Relaxed structures from a DFT study of an adatom of Ti on the Se face on free-standing monolayer MoSSe (Janus 2H)

They can include metastable forms and reference structures, such as a clean host or a free molecule. Learned potentials proposed many of the starting structures, and made any amorphous part.

A slab (Mo36S36Se36Ti, charge +1, net moment 3 μB), relaxed in HSE06:
109
Lattice="19.289 0 0 -9.6445 16.7047 0 0 0 19" pbc="T T F"
Ti 0.005 0.003 6.983
Se 0.002 1.877 8.813
Se 3.228 1.864 8.801
Se 6.441 1.859 8.811
Se 9.646 1.858 8.815
Se 12.851 1.859 8.811
Se 16.064 1.864 8.801
Se 4.83 4.648 8.811
Se 8.041 4.642 8.815
Se 11.251 4.642 8.815
Se 14.462 4.648 8.811
Se -1.614 4.654 8.81
Se 1.617 4.654 8.81
Se -3.215 7.43 8.815
Se 0.002 7.428 8.816
Se 3.218 7.43 8.815
Se 6.432 7.424 8.815
Se 9.646 7.422 8.815
Se 12.86 7.425 8.816
Se -4.817 10.205 8.815
Se -1.605 10.21 8.818
Se 1.608 10.21 8.818
Se 4.821 10.205 8.815
Se 8.036 10.2 8.811
Se 11.257 10.2 8.811
Se -6.421 12.979 8.81
Se -3.21 12.991 8.816
Se 0.002 12.992 8.818
Se 3.213 12.992 8.815
Se 6.424 12.979 8.81
Se 9.646 12.979 8.801
Se -8.018 15.767 8.813
Se -4.805 15.778 8.81
Se -1.601 15.776 8.815
Se 1.604 15.777 8.815
Se 4.808 15.778 8.81
Se 8.021 15.767 8.812
Mo 0.002 0.001 10.5
Mo 3.226 0.013 10.486
Mo 6.436 0.003 10.496
Mo 9.646 0.002 10.499
Mo 12.856 0.003 10.495
Mo 16.066 0.014 10.486
Mo 1.624 2.787 10.486
Mo 4.828 2.787 10.49
Mo 8.04 2.787 10.498
Mo 11.252 2.787 10.498
Mo 14.464 2.787 10.489
Mo 17.667 2.787 10.486
Mo -3.217 5.572 10.496
Mo 0.002 5.566 10.494
Mo 3.221 5.572 10.496
Mo 6.434 5.569 10.498
Mo 9.646 5.569 10.5
Mo 12.858 5.569 10.498
Mo -4.822 8.352 10.5
Mo -1.607 8.352 10.5
Mo 1.61 8.352 10.5
Mo 4.825 8.352 10.499
Mo 8.04 8.35 10.498
Mo 11.252 8.35 10.498
Mo -6.428 11.132 10.496
Mo -3.214 11.137 10.5
Mo 0.002 11.137 10.502
Mo 3.218 11.137 10.5
Mo 6.431 11.132 10.495
Mo 9.646 11.132 10.489
Mo -4.823 13.923 10.494
Mo -1.606 13.923 10.5
Mo 1.609 13.923 10.5
Mo 4.826 13.923 10.493
Mo 8.045 13.906 10.486
Mo 11.248 13.907 10.486
S 0.001 1.862 11.998
S 3.223 1.86 12.009
S 6.432 1.86 12.012
S 9.646 1.859 12.016
S 12.86 1.86 12.011
S 16.069 1.861 12.009
S -1.61 4.639 12.008
S 1.613 4.639 12.008
S 4.827 4.64 12.012
S 8.04 4.641 12.016
S 11.252 4.641 12.016
S 14.465 4.64 12.012
S -3.215 7.424 12.016
S 0.002 7.42 12.014
S 3.218 7.424 12.016
S 6.433 7.424 12.016
S 9.646 7.424 12.016
S 12.859 7.424 12.016
S -4.822 10.208 12.016
S -1.607 10.209 12.017
S 1.61 10.209 12.017
S 4.826 10.208 12.016
S 8.041 10.207 12.011
S 11.251 10.207 12.012
S -6.431 12.991 12.008
S -3.217 12.996 12.014
S 0.002 12.995 12.017
S 3.221 12.996 12.013
S 6.435 12.991 12.008
S 9.646 12.986 12.009
S -8.031 15.775 11.998
S -4.82 15.781 12.008
S -1.606 15.779 12.016
S 1.609 15.779 12.016
S 4.823 15.782 12.008
S 8.034 15.775 11.997

A slab (Mo36S36Se36Ti, charge +2, net moment 2 μB), relaxed in rev-vdW-DF2:
109
Lattice="19.416 0 0 -9.708 16.8147 0 0 0 19" pbc="T T F"
Ti 0.001 0 7.072
Se 0 1.946 8.637
Se 3.272 1.889 8.635
Se 16.144 1.889 8.635
Se 9.708 13.036 8.635
Se -8.022 15.842 8.637
Se 8.022 15.841 8.636
Se 6.495 1.875 8.669
Se 9.708 1.871 8.68
Se 12.921 1.875 8.669
Se -1.637 4.705 8.658
Se 1.637 4.705 8.658
Se 4.871 4.687 8.669
Se 8.096 4.674 8.68
Se 11.32 4.674 8.68
Se 14.545 4.687 8.669
Se -3.241 7.484 8.678
Se 0 7.482 8.678
Se 3.241 7.484 8.678
Se 6.474 7.472 8.68
Se 9.708 7.466 8.68
Se 12.942 7.472 8.68
Se -4.847 10.266 8.678
Se -1.616 10.277 8.685
Se 1.616 10.277 8.685
Se 4.847 10.266 8.678
Se 8.084 10.253 8.669
Se 11.332 10.253 8.669
Se -6.452 13.045 8.657
Se 6.452 13.045 8.657
Se -3.228 13.074 8.678
Se 0 13.076 8.685
Se 3.228 13.074 8.678
Se -4.815 15.88 8.658
Se -1.607 15.88 8.678
Se 1.606 15.88 8.678
Se 4.815 15.88 8.657
Mo 0 0 10.31
Mo 3.252 0.022 10.343
Mo 16.164 0.022 10.343
Mo 1.645 2.805 10.343
Mo 17.771 2.805 10.343
Mo 8.101 13.988 10.343
Mo 11.315 13.988 10.343
Mo 6.479 0.007 10.379
Mo 9.708 0.005 10.391
Mo 12.937 0.007 10.379
Mo 4.864 2.808 10.367
Mo 8.094 2.808 10.389
Mo 11.322 2.808 10.389
Mo 14.552 2.808 10.367
Mo 0 5.596 10.371
Mo 3.246 5.608 10.379
Mo 6.479 5.606 10.389
Mo 9.708 5.605 10.393
Mo 12.937 5.606 10.389
Mo 16.17 5.608 10.379
Mo -1.621 8.404 10.391
Mo 1.621 8.404 10.39
Mo 4.858 8.405 10.391
Mo 8.092 8.401 10.389
Mo 11.324 8.401 10.389
Mo 14.558 8.405 10.391
Mo -3.24 11.209 10.39
Mo 0 11.21 10.396
Mo 3.24 11.209 10.39
Mo 6.474 11.2 10.379
Mo 9.708 11.198 10.367
Mo 12.942 11.2 10.379
Mo -4.862 14.017 10.371
Mo -1.619 14.016 10.39
Mo 1.619 14.016 10.39
Mo 4.862 14.017 10.371
S 0 1.857 11.853
S 3.24 1.871 11.896
S 6.471 1.874 11.915
S 9.708 1.873 11.927
S 12.945 1.874 11.915
S 16.176 1.87 11.896
S -1.624 4.656 11.899
S 1.624 4.656 11.899
S 4.859 4.667 11.915
S 8.092 4.672 11.928
S 11.324 4.672 11.928
S 14.557 4.667 11.915
S -3.24 7.468 11.924
S 0 7.459 11.917
S 3.24 7.468 11.924
S 6.476 7.471 11.927
S 9.708 7.471 11.928
S 12.94 7.471 11.927
S -4.861 10.275 11.924
S -1.622 10.274 11.927
S 1.622 10.274 11.927
S 4.861 10.275 11.924
S 8.096 10.274 11.915
S 11.32 10.274 11.915
S -6.488 13.08 11.899
S -3.249 13.085 11.917
S 0 13.082 11.927
S 3.249 13.086 11.917
S 6.488 13.08 11.899
S 9.708 13.073 11.896
S -8.1 15.886 11.853
S -4.864 15.893 11.899
S -1.621 15.887 11.924
S 1.621 15.887 11.924
S 4.864 15.894 11.899
S 8.1 15.886 11.853

A slab (Mo36S36Se36Ti, charge +1, net moment 3 μB), relaxed in r2SCAN+rVV10:
109
Lattice="19.4219 0 0 -9.7109 16.8198 0 0 0 19" pbc="T T F"
Ti 0 0.006 7.027
Se 3.264 1.885 8.709
Se 6.491 1.873 8.745
Se 12.932 1.873 8.745
Se 16.159 1.885 8.709
Se 0.001 1.956 8.682
Se -1.633 4.701 8.735
Se 1.634 4.701 8.735
Se 4.868 4.685 8.745
Se 14.555 4.685 8.745
Se 8.088 10.262 8.745
Se 11.335 10.262 8.745
Se -6.456 13.055 8.735
Se 6.457 13.055 8.735
Se 9.712 13.051 8.709
Se -8.015 15.842 8.678
Se 8.016 15.841 8.677
Se -4.822 15.884 8.735
Se 4.823 15.884 8.735
Se 9.712 1.87 8.755
Se 8.097 4.675 8.755
Se 11.326 4.675 8.754
Se -3.24 7.485 8.754
Se 0.001 7.485 8.752
Se 3.241 7.485 8.754
Se 6.476 7.475 8.755
Se 9.711 7.471 8.754
Se 12.948 7.475 8.755
Se -4.849 10.272 8.754
Se -1.616 10.28 8.759
Se 1.617 10.28 8.759
Se 4.85 10.272 8.754
Se -3.228 13.078 8.752
Se 0.001 13.08 8.759
Se 3.229 13.078 8.752
Se -1.609 15.884 8.754
Se 1.61 15.884 8.754
Mo 0.001 0 10.325
Mo 3.249 0.02 10.403
Mo 6.481 0.004 10.438
Mo 9.712 0.003 10.448
Mo 12.942 0.005 10.438
Mo 16.174 0.02 10.402
Mo 1.642 2.804 10.403
Mo 4.862 2.807 10.425
Mo 8.096 2.807 10.445
Mo 11.327 2.807 10.445
Mo 14.561 2.807 10.425
Mo 17.781 2.804 10.403
Mo 0.001 5.604 10.429
Mo 3.244 5.611 10.438
Mo 6.479 5.608 10.445
Mo 9.711 5.607 10.449
Mo 12.945 5.608 10.445
Mo 16.179 5.611 10.438
Mo -4.857 8.409 10.448
Mo -1.619 8.409 10.448
Mo 1.62 8.409 10.448
Mo 4.858 8.409 10.448
Mo 8.094 8.406 10.445
Mo 11.329 8.406 10.445
Mo -3.238 11.213 10.448
Mo 3.239 11.213 10.448
Mo 6.475 11.206 10.438
Mo 9.712 11.206 10.425
Mo 12.948 11.206 10.438
Mo -4.858 14.019 10.429
Mo -1.618 14.018 10.448
Mo 1.619 14.018 10.448
Mo 4.859 14.018 10.429
Mo 8.105 13.997 10.403
Mo 11.318 13.997 10.403
Mo 0.001 11.213 10.452
S 0 1.84 11.885
S 3.237 1.869 11.939
S 16.186 1.869 11.939
S -1.62 4.658 11.946
S 1.621 4.658 11.946
S -6.487 13.088 11.946
S 6.489 13.088 11.946
S 9.712 13.083 11.939
S -8.117 15.9 11.884
S -4.867 15.895 11.946
S 4.868 15.895 11.946
S 8.118 15.9 11.884
S 6.471 1.873 11.961
S 9.712 1.872 11.971
S 12.952 1.873 11.961
S 4.858 4.668 11.961
S 8.094 4.673 11.972
S 11.33 4.673 11.972
S 14.565 4.668 11.961
S -3.238 7.472 11.97
S 0.001 7.465 11.965
S 3.239 7.472 11.97
S 6.477 7.474 11.971
S 9.712 7.475 11.972
S 12.946 7.474 11.971
S -4.859 10.28 11.97
S -1.62 10.278 11.973
S 1.621 10.278 11.973
S 4.86 10.28 11.97
S 8.098 10.28 11.961
S 11.325 10.28 11.961
S -3.246 13.088 11.965
S 0.001 13.085 11.973
S 3.247 13.088 11.965
S -1.62 15.889 11.97
S 1.622 15.889 11.97

A slab (Mo36S36Se36Ti, charge +1, net moment 3 μB), relaxed in rev-vdW-DF2:
109
Lattice="19.416 0 0 -9.708 16.8147 0 0 0 19" pbc="T T F"
Ti 9.697 16.794 7.079
Se 0.019 1.93 8.627
Se 3.267 1.885 8.646
Se 16.157 1.876 8.632
Se 9.704 13.058 8.63
Se 7.976 15.818 8.57
Se -8.02 15.866 8.629
Se 6.49 1.875 8.672
Se 9.708 1.871 8.677
Se 12.928 1.871 8.663
Se -1.629 4.693 8.651
Se 1.638 4.694 8.659
Se 4.869 4.682 8.671
Se 8.095 4.674 8.676
Se 11.322 4.673 8.671
Se 14.553 4.682 8.658
Se -3.237 7.482 8.665
Se 0.003 7.479 8.669
Se 3.241 7.48 8.673
Se 6.474 7.472 8.675
Se 9.708 7.469 8.67
Se 12.944 7.473 8.667
Se -4.846 10.271 8.665
Se -1.615 10.277 8.673
Se 1.617 10.276 8.676
Se 4.847 10.268 8.672
Se 8.084 10.262 8.661
Se 11.332 10.263 8.657
Se 6.448 13.048 8.65
Se -6.455 13.057 8.65
Se -3.229 13.078 8.67
Se 0 13.077 8.677
Se 3.227 13.074 8.672
Se -4.822 15.886 8.66
Se -1.609 15.882 8.675
Se 1.608 15.879 8.674
Se 4.816 15.877 8.652
Mo 16.16 0.01 10.342
Mo 17.777 2.8 10.339
Mo 8.087 13.993 10.338
Mo 11.317 13.997 10.337
Mo 9.704 16.81 10.305
Mo 3.258 0.024 10.358
Mo 6.481 0.006 10.379
Mo 9.709 0.004 10.386
Mo 12.937 0.003 10.375
Mo 1.649 2.806 10.355
Mo 4.864 2.808 10.373
Mo 8.096 2.808 10.386
Mo 11.326 2.807 10.38
Mo 14.559 2.806 10.357
Mo 0.002 5.598 10.365
Mo 3.245 5.609 10.378
Mo 6.479 5.608 10.385
Mo 9.711 5.607 10.383
Mo 12.943 5.607 10.375
Mo 16.176 5.608 10.367
Mo -4.854 8.407 10.375
Mo -1.619 8.406 10.377
Mo 1.62 8.405 10.382
Mo 4.857 8.407 10.384
Mo 8.094 8.406 10.379
Mo 11.326 8.406 10.374
Mo -6.471 11.205 10.366
Mo -3.237 11.21 10.377
Mo 0 11.209 10.384
Mo 3.237 11.208 10.383
Mo 6.471 11.203 10.373
Mo 9.709 11.207 10.355
Mo -4.857 14.017 10.366
Mo -1.618 14.015 10.383
Mo 1.617 14.014 10.384
Mo 4.856 14.014 10.366
S -0.001 1.852 11.848
S -8.103 15.887 11.85
S 8.099 15.886 11.843
S 3.242 1.873 11.906
S 6.476 1.873 11.916
S 9.713 1.873 11.92
S 12.951 1.874 11.906
S 16.18 1.87 11.887
S -1.622 4.657 11.89
S 1.621 4.664 11.9
S 4.86 4.672 11.915
S 8.096 4.675 11.921
S 11.33 4.674 11.916
S 14.563 4.668 11.902
S -3.238 7.469 11.909
S -0.002 7.462 11.907
S 3.238 7.472 11.917
S 6.478 7.476 11.918
S 9.712 7.477 11.915
S 12.944 7.474 11.91
S -4.858 10.276 11.909
S -1.621 10.273 11.914
S 1.618 10.273 11.917
S 4.858 10.276 11.916
S 8.099 10.28 11.904
S 11.323 10.28 11.9
S -6.485 13.081 11.89
S -3.245 13.081 11.909
S -0.001 13.079 11.918
S 3.243 13.082 11.911
S 6.481 13.081 11.897
S 9.708 13.08 11.883
S -4.856 15.886 11.903
S -1.617 15.883 11.919
S 1.62 15.883 11.918
S 4.86 15.887 11.899

A slab (Mo36S36Se36Ti, net moment 4 μB), relaxed in rev-vdW-DF2:
109
Lattice="19.416 0 0 -9.708 16.8147 0 0 0 19" pbc="T T F"
Ti 0.031 0.019 7.11
Se 8.008 15.833 8.532
Se 3.247 1.875 8.611
Se 6.482 1.87 8.639
Se 9.709 1.87 8.647
Se 12.935 1.872 8.64
Se 16.167 1.877 8.615
Se -0.001 1.967 8.563
Se -1.633 4.693 8.631
Se 1.632 4.697 8.627
Se 4.861 4.679 8.639
Se 8.093 4.672 8.648
Se 11.325 4.673 8.649
Se 14.556 4.681 8.641
Se -3.238 7.481 8.645
Se 0 7.48 8.643
Se 3.239 7.482 8.643
Se 6.474 7.473 8.647
Se 9.709 7.471 8.649
Se 12.944 7.473 8.649
Se -4.848 10.27 8.645
Se -1.616 10.277 8.646
Se 1.618 10.278 8.645
Se 4.851 10.272 8.643
Se 8.088 10.266 8.64
Se 11.331 10.266 8.64
Se -6.46 13.054 8.631
Se -3.23 13.075 8.642
Se 0.001 13.077 8.645
Se 3.233 13.077 8.641
Se 6.461 13.057 8.627
Se 9.709 13.062 8.615
Se -8.006 15.83 8.562
Se -4.824 15.879 8.626
Se -1.608 15.879 8.643
Se 1.613 15.879 8.643
Se 4.831 15.882 8.627
Mo 0.011 0.007 10.292
Mo 3.254 0.009 10.32
Mo 6.48 0 10.346
Mo 12.94 0 10.347
Mo 16.163 0.014 10.324
Mo 1.635 2.814 10.32
Mo 4.855 2.803 10.336
Mo 14.56 2.806 10.339
Mo 17.774 2.812 10.331
Mo -3.239 5.613 10.35
Mo 0.001 5.605 10.34
Mo 3.24 5.612 10.346
Mo -6.467 11.203 10.349
Mo 6.47 11.206 10.347
Mo 9.71 11.206 10.339
Mo -4.854 14.013 10.34
Mo 4.858 14.015 10.339
Mo 8.094 13.991 10.324
Mo 11.322 13.986 10.33
Mo 9.71 0 10.353
Mo 8.092 2.804 10.353
Mo 11.325 2.804 10.354
Mo 6.474 5.606 10.353
Mo 9.708 5.605 10.357
Mo 12.943 5.606 10.355
Mo -4.853 8.408 10.356
Mo -1.618 8.409 10.353
Mo 1.619 8.41 10.352
Mo 4.855 8.408 10.354
Mo 8.091 8.405 10.354
Mo 11.326 8.406 10.355
Mo -3.234 11.209 10.353
Mo 0.001 11.211 10.354
Mo 3.237 11.21 10.351
Mo -1.616 14.012 10.352
Mo 1.618 14.013 10.351
S -0.001 1.86 11.824
S -8.098 15.884 11.824
S 8.108 15.891 11.815
S 3.234 1.867 11.866
S 6.467 1.869 11.879
S 9.708 1.868 11.888
S 12.949 1.869 11.88
S 16.178 1.868 11.87
S -1.618 4.669 11.875
S 1.62 4.667 11.871
S 4.852 4.666 11.879
S 8.089 4.67 11.889
S 11.327 4.67 11.89
S 14.564 4.668 11.882
S -3.235 7.474 11.889
S 0.002 7.468 11.882
S 3.237 7.474 11.886
S 6.472 7.473 11.888
S 9.708 7.474 11.89
S 12.944 7.474 11.89
S -4.852 10.277 11.889
S -1.617 10.277 11.888
S 1.62 10.277 11.887
S 4.855 10.278 11.886
S 8.093 10.279 11.88
S 11.324 10.279 11.882
S -6.474 13.079 11.875
S -3.24 13.082 11.881
S 0.002 13.079 11.887
S 3.244 13.083 11.88
S 6.478 13.082 11.873
S 9.707 13.076 11.87
S -4.857 15.884 11.871
S -1.617 15.881 11.886
S 1.621 15.881 11.886
S 4.861 15.884 11.873

A slab (Mo36S36Se36Ti, charge -1, net moment 5 μB), relaxed in rev-vdW-DF2:
109
Lattice="19.416 0 0 -9.708 16.8147 0 0 0 19" pbc="T T F"
Ti 16.18 -0.001 7.079
Se 16.181 1.977 8.527
Se 4.759 15.826 8.527
Se 8.183 15.827 8.531
Se 0.014 1.876 8.629
Se 12.929 1.876 8.626
Se 6.471 13.062 8.627
Se 3.244 1.87 8.67
Se 6.472 1.869 8.679
Se 9.7 1.87 8.67
Se -1.605 4.693 8.653
Se 1.623 4.677 8.67
Se 4.856 4.672 8.681
Se 8.088 4.672 8.681
Se 11.32 4.677 8.669
Se 14.549 4.693 8.653
Se -3.236 7.48 8.668
Se 0.002 7.48 8.673
Se 3.237 7.473 8.679
Se 6.472 7.471 8.681
Se 9.707 7.473 8.679
Se 12.942 7.48 8.673
Se -4.852 10.277 8.673
Se -1.619 10.277 8.673
Se 1.613 10.271 8.674
Se 4.851 10.268 8.67
Se 8.092 10.267 8.67
Se 11.331 10.271 8.673
Se -6.466 13.075 8.669
Se -3.236 13.076 8.673
Se -0.005 13.075 8.669
Se 3.224 13.057 8.654
Se 9.722 13.056 8.653
Se -8.064 15.88 8.653
Se -4.848 15.879 8.674
Se -1.624 15.879 8.673
Se 1.593 15.881 8.654
Mo 0.013 0.015 10.346
Mo 12.932 0.018 10.346
Mo 16.18 -0.001 10.272
Mo -1.598 2.806 10.346
Mo 14.541 2.805 10.345
Mo 4.863 13.993 10.347
Mo 8.083 13.993 10.345
Mo 3.242 -0.002 10.376
Mo 6.472 -0.002 10.385
Mo 1.619 2.803 10.368
Mo 4.855 2.802 10.386
Mo 8.089 2.802 10.385
Mo 11.326 2.803 10.367
Mo -3.236 5.604 10.364
Mo 0.001 5.611 10.376
Mo 3.237 5.606 10.386
Mo 6.472 5.605 10.389
Mo 9.707 5.606 10.385
Mo 12.942 5.612 10.376
Mo -4.854 8.41 10.38
Mo -1.619 8.409 10.38
Mo 1.617 8.408 10.385
Mo 4.854 8.406 10.385
Mo 8.09 8.406 10.385
Mo 11.327 8.408 10.384
Mo -6.47 11.209 10.38
Mo -3.236 11.21 10.382
Mo -0.002 11.21 10.38
Mo 3.231 11.206 10.377
Mo 6.472 11.209 10.368
Mo 9.712 11.205 10.376
Mo -8.09 14.012 10.365
Mo -4.852 14.01 10.38
Mo -1.62 14.011 10.38
Mo 1.619 14.013 10.364
Mo -0.006 16.812 10.376
S 16.179 1.837 11.826
S 4.881 15.897 11.827
S 8.062 15.896 11.827
S -0.005 1.865 11.89
S 3.229 1.867 11.91
S 6.472 1.866 11.919
S 9.716 1.867 11.909
S 12.949 1.866 11.891
S -1.622 4.66 11.896
S 1.612 4.665 11.91
S 4.852 4.67 11.921
S 8.092 4.669 11.92
S 11.331 4.666 11.909
S 14.566 4.659 11.895
S -3.236 7.465 11.908
S -0.003 7.473 11.916
S 3.234 7.474 11.919
S 6.472 7.475 11.921
S 9.71 7.474 11.919
S 12.947 7.473 11.915
S -4.853 10.276 11.915
S -1.619 10.276 11.915
S 1.617 10.279 11.916
S 4.856 10.283 11.91
S 8.088 10.283 11.91
S 11.327 10.278 11.915
S -6.478 13.082 11.908
S -3.236 13.077 11.916
S 0.007 13.082 11.908
S 3.244 13.088 11.897
S 6.473 13.083 11.891
S 9.7 13.087 11.896
S -8.102 15.883 11.896
S -4.856 15.878 11.915
S -1.616 15.878 11.915
S 1.63 15.883 11.897
